Relaxed structures: Zn on InAs(110)

The contact is strained to fit the semiconductor's face, in one or more orientations, and the learned potential PET-MAD chose the terminations. DFT then relaxed each cell, with the semiconductor's middle held.

A periodic cell with two interfaces (As49In48Zn108), relaxed in r2SCAN:
205
Lattice="4.319 6.1079 0 -12.9569 6.1079 0 1.0666 0.2954 41.6664" pbc="T T T"
As -2.16 1.527 1.08
In -8.638 6.108 1.08
In -4.319 6.108 1.08
In 0 6.108 1.08
In 4.319 6.108 1.08
As -10.797 7.635 1.08
As -6.478 7.635 1.08
As -2.16 7.635 1.08
In -2.16 3.054 3.239
In 2.159 3.054 3.239
As -8.638 4.581 3.239
As -4.319 4.581 3.239
As 0 4.581 3.239
In -6.478 9.162 3.239
In -2.159 9.162 3.239
As -8.638 10.689 3.239
As -2.159 1.527 5.399
In -8.638 6.108 5.399
In -4.319 6.108 5.399
In 0 6.108 5.399
In 4.319 6.108 5.399
As -10.797 7.635 5.399
As -6.478 7.635 5.399
As -2.159 7.635 5.399
As 0.027 4.537 7.499
In -2.197 9.186 7.52
In 2.186 3.012 7.602
In -2.167 3.062 7.567
As -8.66 4.605 7.58
As -4.342 4.575 7.559
In -6.48 9.138 7.608
As -8.632 10.685 7.573
In 0.023 6.138 9.572
As -2.207 7.529 9.555
As -2.159 1.556 9.746
In 4.301 6.111 9.732
In -8.621 6.077 9.793
In -4.398 6.064 9.751
As -10.784 7.604 9.8
As -6.499 7.665 9.838
As 0.001 4.606 11.666
In -2.156 9.058 11.656
In 2.142 3.097 11.936
As -4.371 4.537 11.907
In -2.155 3.058 11.96
As -8.573 4.542 11.951
As -8.656 10.757 11.952
In -6.477 9.182 12.079
Zn -0.095 5.841 13.698
As -1.856 7.493 13.865
Zn -5.239 5.301 14.065
Zn 4.308 5.896 14.089
Zn -7.884 5.452 14.162
Zn 1.417 1.857 14.385
Zn -1.331 2.143 14.376
Zn -6.371 7.527 14.461
Zn -3.986 2.227 14.931
Zn 2.883 3.862 14.854
Zn -2.228 4.653 14.973
Zn -10.491 5.759 15.064
Zn -8.892 7.652 15.086
Zn -7.522 9.787 15.077
Zn -3.907 7.104 15.237
Zn -4.918 9.583 15.152
Zn -6.583 3.459 15.264
Zn 1.875 6.133 15.327
Zn 0.261 4.008 15.375
Zn -4.222 4.363 16.443
Zn -0.031 1.449 16.705
Zn -2.715 1.849 17.195
Zn 0.151 5.892 17.375
Zn -10.372 7.261 17.358
Zn -3.632 8.613 17.395
Zn -6.27 8.938 17.421
Zn -8.902 9.29 17.408
Zn -1.353 3.879 17.501
Zn -9.133 4.904 17.451
Zn -2.527 6.175 17.504
Zn -7.681 6.898 17.459
Zn -0.998 8.282 17.491
Zn -7.498 11.359 17.485
Zn 1.436 3.506 17.573
Zn -5.093 6.569 17.588
Zn -6.54 4.571 17.668
Zn 2.927 5.624 17.692
Zn -1.322 2.279 19.5
Zn 1.277 1.995 19.758
Zn -3.923 2.696 19.771
Zn -10.458 5.78 19.806
Zn -1.068 6.758 19.806
Zn -6.358 7.479 19.818
Zn -9.01 7.806 19.758
Zn -2.243 9.147 19.828
Zn -4.913 9.511 19.81
Zn -7.565 9.847 19.787
Zn 2.75 4.049 19.911
Zn 0.09 4.338 19.89
Zn -2.497 4.708 19.905
Zn -5.103 5.056 19.881
Zn 1.531 6.393 19.859
Zn -3.686 7.107 19.868
Zn -7.81 5.442 19.953
Zn 4.186 6.116 20.063
Zn -2.603 1.782 22.048
Zn -3.566 8.584 22.106
Zn -6.253 8.93 22.141
Zn 1.419 3.461 22.208
Zn -3.81 4.155 22.165
Zn 0.232 5.862 22.233
Zn -4.996 6.548 22.232
Zn -7.68 6.882 22.182
Zn -10.346 7.208 22.163
Zn -8.869 9.251 22.169
Zn -0.042 1.45 22.348
Zn -6.467 4.523 22.266
Zn -9.133 4.853 22.282
Zn -2.365 6.204 22.303
Zn -0.929 8.206 22.269
Zn -7.442 11.271 22.308
Zn -1.208 3.805 22.408
Zn 2.859 5.503 22.359
Zn -6.33 7.435 24.413
Zn -3.869 2.763 24.509
Zn -8.982 7.746 24.489
Zn -2.185 9.162 24.491
Zn -4.925 9.46 24.515
Zn 1.352 1.969 24.556
Zn 2.841 3.991 24.564
Zn 0.172 4.458 24.618
Zn -5.08 5.094 24.613
Zn 1.626 6.479 24.617
Zn -3.649 7.151 24.611
Zn -2.458 4.815 24.692
Zn -7.74 5.35 24.724
Zn -10.434 5.646 24.704
Zn 4.259 6.01 24.711
Zn -1.26 2.434 24.841
Zn -0.998 6.899 25.005
Zn -7.529 9.668 25.219
Zn -7.631 7.137 26.722
Zn 1.431 3.452 26.85
Zn -3.544 8.754 26.761
Zn -2.76 1.868 26.919
Zn -4.988 6.695 26.906
Zn -10.315 7.279 26.883
Zn 0.015 1.397 26.954
Zn 2.899 5.433 27.042
Zn 0.26 5.776 27.132
Zn -2.312 6.242 27.117
Zn -9.037 4.972 27.23
Zn -3.839 4.281 27.301
Zn -6.461 4.691 27.251
Zn -7.396 11.247 27.389
Zn -1.04 8.442 27.565
Zn -1.129 3.737 27.723
Zn -6.092 9.006 27.734
Zn -8.943 9.292 27.841
As -1.048 2.11 29.701
In -7.601 6.165 29.7
In -11.821 6.612 29.737
In -3.36 6.362 29.781
In 1.176 6.531 29.772
As -1.132 7.81 29.927
As -5.547 7.873 29.859
As -9.548 8.001 29.852
As -3.297 4.834 31.946
As 1.15 4.923 31.903
As -7.538 11.093 31.888
In -5.439 3.293 32.017
In -1.05 3.446 31.979
As -7.595 4.791 31.964
In -5.466 9.439 31.978
In -9.653 9.514 31.993
As -1.066 1.855 34.094
In -11.868 6.424 34.108
In -7.582 6.378 34.091
In -3.275 6.39 34.097
In 1.103 6.411 34.101
As -9.704 7.948 34.114
As -5.435 7.916 34.124
As -1.091 7.882 34.151
In -5.412 3.349 36.268
In -1.093 3.349 36.268
As -7.571 4.876 36.268
As -3.252 4.876 36.268
As 1.067 4.876 36.268
In -9.731 9.457 36.268
In -5.412 9.457 36.268
As -7.571 10.984 36.268
As -1.093 1.822 38.427
In -11.89 6.403 38.427
In -7.571 6.403 38.427
In -3.252 6.403 38.427
In 1.067 6.403 38.427
As -9.731 7.93 38.427
As -5.412 7.93 38.427
As -1.093 7.93 38.427
In -5.412 3.349 40.587
In -1.093 3.349 40.587
As -7.571 4.876 40.587
As -3.252 4.876 40.587
As 1.067 4.876 40.587
In -9.731 9.457 40.587
In -5.412 9.457 40.587
As -7.571 10.984 40.587

A periodic cell with two interfaces (As49In48Zn108), relaxed in r2SCAN:
205
Lattice="4.319 6.1079 0 -12.9569 6.1079 0 5.5334 -2.411 41.673" pbc="T T T"
As -2.16 1.527 1.08
In -8.638 6.108 1.08
In -4.319 6.108 1.08
In 0 6.108 1.08
In 4.319 6.108 1.08
As -10.797 7.635 1.08
As -6.478 7.635 1.08
As -2.159 7.635 1.08
In -2.159 3.054 3.239
In 2.159 3.054 3.239
As -8.638 4.581 3.239
As -4.319 4.581 3.239
As 0 4.581 3.239
In -6.478 9.162 3.239
In -2.159 9.162 3.239
As -8.638 10.689 3.239
As -2.159 1.527 5.399
In -8.638 6.108 5.399
In -4.319 6.108 5.399
In 0 6.108 5.399
In 4.319 6.108 5.399
As -10.797 7.635 5.399
As -6.478 7.635 5.399
As -2.159 7.635 5.399
As -4.316 4.554 7.543
As 0.012 4.569 7.531
As 4.32 4.56 7.539
In -2.185 9.18 7.545
In -2.144 3.042 7.573
In 2.162 3.026 7.588
As -8.661 4.602 7.579
In -6.48 9.148 7.575
In 0.022 6.147 9.629
As -2.12 1.517 9.738
In -8.69 6.145 9.734
In -4.359 6.074 9.689
In 4.321 6.057 9.702
As -6.488 7.606 9.742
As -2.195 7.592 9.665
As 2.106 1.555 9.812
As -4.288 4.532 11.828
As 4.387 4.504 11.828
As -0.072 4.755 11.836
In -2.184 9.163 11.771
In -2.103 3.012 11.938
In 2.094 3.191 11.947
As -8.687 4.621 11.918
In -6.435 8.978 12.021
Zn -0.418 6.246 13.81
Zn 4.705 5.696 13.949
Zn -9.972 5.439 14.119
Zn -7.415 5.158 14.185
Zn -5.936 7.151 14.249
Zn -4.834 4.775 14.254
Zn -3.096 6.59 14.305
Zn 1.837 1.621 14.352
Zn -0.765 1.917 14.432
Zn -3.322 2.14 14.439
Zn -1.528 8.529 14.481
Zn -4.205 8.929 14.551
Zn 0.708 3.967 14.828
Zn -1.876 4.364 14.756
Zn 3.314 3.678 14.938
Zn 2.173 5.982 14.915
Zn -8.514 7.427 14.86
Zn -7.021 9.576 14.929
Zn -8.761 4.511 16.454
Zn -3.499 3.745 16.618
Zn -6.136 4.103 16.618
Zn -4.614 6.154 16.595
Zn -2.243 1.424 16.996
Zn -0.76 3.414 16.994
Zn -5.739 8.481 17.005
Zn 0.458 1.029 17.052
Zn 0.584 5.506 17.143
Zn -7.221 6.419 17.116
Zn -0.594 7.822 17.058
Zn -3.19 8.177 17.088
Zn 3.095 0.689 17.201
Zn 4.567 2.738 17.161
Zn 1.885 3.076 17.197
Zn -2.059 5.768 17.186
Zn 6.015 4.785 17.283
Zn 3.341 5.139 17.255
Zn -4.718 4.716 18.918
Zn -0.992 2.056 19.338
Zn -3.58 2.381 19.324
Zn -1.929 8.858 19.317
Zn -5.936 7.085 19.41
Zn -4.551 9.188 19.386
Zn 1.673 1.703 19.549
Zn 5.77 3.393 19.529
Zn 3.104 3.745 19.538
Zn 0.433 4.092 19.459
Zn -7.374 5.055 19.486
Zn 1.874 6.131 19.495
Zn -3.381 6.769 19.462
Zn -8.573 7.421 19.473
Zn 2.891 -0.674 19.583
Zn 4.541 5.797 19.569
Zn -0.765 6.467 19.588
Zn -2.211 4.401 19.729
Zn -4.938 3.412 21.521
Zn -1.222 0.724 21.785
Zn -7.608 3.701 21.846
Zn -2.095 7.47 21.842
Zn -4.72 7.754 21.794
Zn -7.366 8.096 21.806
Zn 1.439 0.351 21.881
Zn 2.919 2.354 21.891
Zn 0.202 2.718 21.858
Zn 4.355 4.393 21.892
Zn 1.699 4.75 21.866
Zn -8.833 6.096 21.86
Zn 0.493 7.163 21.948
Zn -5.927 10.134 21.933
Zn -0.94 5.088 21.995
Zn -3.571 5.398 21.993
Zn -6.108 5.683 21.977
Zn -2.394 3.047 22.229
Zn -7.57 5.258 24.135
Zn 1.873 6.262 24.108
Zn -6.118 7.254 24.144
Zn -1.997 9.02 24.138
Zn 2.766 -0.519 24.186
Zn 5.65 3.501 24.229
Zn 3.033 3.821 24.221
Zn 0.36 4.107 24.156
Zn 4.417 5.92 24.154
Zn -3.53 6.909 24.223
Zn 1.571 1.807 24.292
Zn -0.88 6.613 24.308
Zn -4.653 9.304 24.309
Zn 4.249 1.456 24.359
Zn -2.375 4.575 24.387
Zn -3.718 2.536 24.487
Zn -1.022 2.06 25.134
Zn -5.15 4.999 25.249
Zn -0.699 4.778 26.385
Zn 0.916 6.899 26.423
Zn 1.456 0.345 26.547
Zn -7.599 4.078 26.465
Zn 7.027 4.171 26.53
Zn 1.895 4.592 26.549
Zn -4.95 7.824 26.474
Zn 4.431 4.364 26.565
Zn 3.035 2.255 26.704
Zn -5.082 2.83 26.724
Zn -3.188 5.633 26.77
Zn -2.427 3.021 27.228
Zn 5.569 2.1 27.262
Zn 0.443 2.583 27.332
Zn 4.069 0.028 27.547
Zn -6.24 5.952 27.574
Zn 3.34 6.571 27.566
As -2.889 8.111 27.885
Zn -0.951 6.619 28.104
In 5.518 3.757 29.601
In 1.206 3.745 29.714
In -3.108 3.755 29.719
As -5.339 5.209 29.746
As 3.349 5.335 29.708
As 3.425 -0.895 29.753
As -0.925 5.267 30.052
In -3.12 9.745 30.08
As 5.504 2.227 31.835
In 3.38 0.644 31.908
In -0.954 0.669 31.935
As -3.091 2.236 31.924
As 1.229 2.17 31.88
In -5.357 6.727 31.916
In -0.897 6.811 32.127
As -3.15 8.171 32.138
As 3.35 -0.857 34.098
In -3.111 3.718 34.112
In 1.245 3.666 34.081
In 5.525 3.684 34.073
As -5.29 5.229 34.106
As 3.377 5.237 34.094
In -7.461 3.73 34.165
As -0.914 5.189 34.181
In -0.945 0.643 36.274
In 3.374 0.643 36.274
As -3.105 2.17 36.274
As 1.214 2.17 36.274
As 5.533 2.17 36.274
In -5.264 6.751 36.274
In -0.945 6.751 36.274
As -3.105 8.278 36.274
As 3.374 -0.884 38.434
In -7.424 3.697 38.434
In -3.105 3.697 38.434
In 1.214 3.697 38.434
In 5.533 3.697 38.434
As -5.264 5.224 38.434
As -0.945 5.224 38.434
As 3.374 5.224 38.434
In -0.945 0.643 40.593
In 3.374 0.643 40.593
As -3.105 2.17 40.593
As 1.214 2.17 40.593
As 5.533 2.17 40.593
In -5.264 6.751 40.593
In -0.945 6.751 40.593
As -3.105 8.278 40.593
